Relaxed structures from a DFT study of a free-standing 1.06 nm diameter [111] nanowire of Rh (Fm-3m); 42 atoms per repeat

They can include metastable forms, forms that only their symmetry keeps from distorting, and reference structures, such as a clean host or a free molecule. Many lattices were held, and may come from another functional.

A wire (42 Rh atoms), relaxed in PBEsol:
42
Lattice="6.5896 0 0 0 21 0 0 -10.5 18.1865" pbc="T F F"
Rh 2.235 3.838 4.783
Rh 4.393 5.25 4.82
Rh 6.551 6.662 4.783
Rh 4.383 2.974 6.035
Rh 6.578 4.403 5.988
Rh 2.208 6.097 5.988
Rh 4.403 7.526 6.035
Rh 2.236 1.546 6.105
Rh 6.55 8.954 6.105
Rh 0 2.138 7.297
Rh 2.164 3.767 7.33
Rh 0.032 6.733 7.33
Rh 2.197 8.362 7.297
Rh 4.354 0.81 7.38
Rh 4.393 5.25 7.381
Rh 4.432 9.69 7.38
Rh 2.207 1.463 8.651
Rh 4.425 2.981 8.69
Rh 0 4.495 8.657
Rh 2.197 6.005 8.657
Rh 4.361 7.519 8.69
Rh 6.58 9.037 8.651
Rh 0.012 2.138 9.912
Rh 2.197 3.767 9.95
Rh 0 6.733 9.949
Rh 2.185 8.362 9.912
Rh 4.354 0.811 10.026
Rh 4.393 5.25 9.965
Rh 4.432 9.689 10.026
Rh 2.197 1.549 11.23
Rh 0 8.951 11.23
Rh 6.557 4.464 11.26
Rh 2.229 6.035 11.26
Rh 4.381 2.985 11.379
Rh 4.405 7.515 11.379
Rh 0.039 2.223 12.471
Rh 2.158 8.277 12.471
Rh 2.186 3.739 12.594
Rh 0.01 6.761 12.594
Rh 4.393 5.25 12.687
Rh 0.039 4.514 13.795
Rh 2.157 5.986 13.795

A wire (42 Rh atoms), relaxed in r2SCAN:
42
Lattice="6.5896 0 0 0 21 0 0 -10.5 18.1865" pbc="T F F"
Rh 2.224 3.833 4.749
Rh 6.562 6.667 4.749
Rh 4.393 5.25 4.785
Rh 4.383 2.951 6.003
Rh 6.573 4.396 5.964
Rh 2.214 6.104 5.964
Rh 4.403 7.549 6.003
Rh 2.232 1.513 6.084
Rh 6.555 8.987 6.084
Rh 0 2.114 7.283
Rh 2.161 3.749 7.312
Rh 0.035 6.751 7.312
Rh 2.197 8.386 7.282
Rh 4.358 0.775 7.361
Rh 4.393 5.25 7.364
Rh 4.428 9.725 7.361
Rh 2.206 1.424 8.648
Rh 6.58 9.076 8.648
Rh 4.428 2.957 8.684
Rh 0 4.497 8.658
Rh 2.197 6.003 8.658
Rh 4.358 7.544 8.684
Rh 0.017 2.113 9.918
Rh 2.179 8.387 9.918
Rh 4.365 0.779 10.038
Rh 2.197 3.752 9.958
Rh 4.393 5.25 9.963
Rh 0 6.748 9.958
Rh 4.421 9.721 10.038
Rh 2.197 1.519 11.247
Rh 0 8.981 11.247
Rh 6.554 4.458 11.284
Rh 2.232 6.042 11.284
Rh 4.376 2.967 11.397
Rh 4.41 7.533 11.397
Rh 0.028 2.196 12.493
Rh 2.169 8.304 12.493
Rh 2.187 3.723 12.629
Rh 0.01 6.777 12.63
Rh 4.393 5.25 12.715
Rh 0.035 4.512 13.835
Rh 2.161 5.988 13.835

A wire (42 Rh atoms, net moment 6.2 μB), relaxed in r2SCAN:
42
Lattice="6.5896 0 0 0 21 0 0 -10.5 18.1865" pbc="T F F"
Rh 6.543 6.712 4.744
Rh 2.243 3.783 4.752
Rh 4.387 5.248 4.771
Rh 6.583 4.419 5.949
Rh 2.194 6.09 5.946
Rh 2.206 1.505 6.037
Rh 4.401 2.931 5.995
Rh 4.383 7.571 5.992
Rh 6.573 9.011 6.043
Rh 6.584 2.126 7.267
Rh 2.169 3.738 7.326
Rh 0.02 6.765 7.323
Rh 2.197 8.369 7.293
Rh 4.373 0.739 7.363
Rh 4.396 5.249 7.351
Rh 4.409 9.772 7.362
Rh 2.173 1.415 8.64
Rh 0.011 9.096 8.634
Rh 4.408 2.959 8.675
Rh 6.586 4.487 8.663
Rh 2.197 6.004 8.658
Rh 4.373 7.541 8.666
Rh 6.586 2.076 9.93
Rh 2.199 8.396 9.94
Rh 4.359 0.751 9.988
Rh 2.197 3.735 9.968
Rh 4.397 5.241 9.97
Rh 6.587 6.759 9.965
Rh 4.44 9.748 10.002
Rh 2.197 1.503 11.257
Rh 6.574 4.467 11.287
Rh 2.224 6.024 11.286
Rh 0.006 8.993 11.256
Rh 4.397 2.938 11.424
Rh 4.399 7.557 11.385
Rh 0.034 2.225 12.542
Rh 2.15 8.276 12.535
Rh 2.22 3.725 12.641
Rh 4.399 5.27 12.712
Rh 6.581 6.774 12.651
Rh 0.02 4.493 13.865
Rh 2.187 6.024 13.865
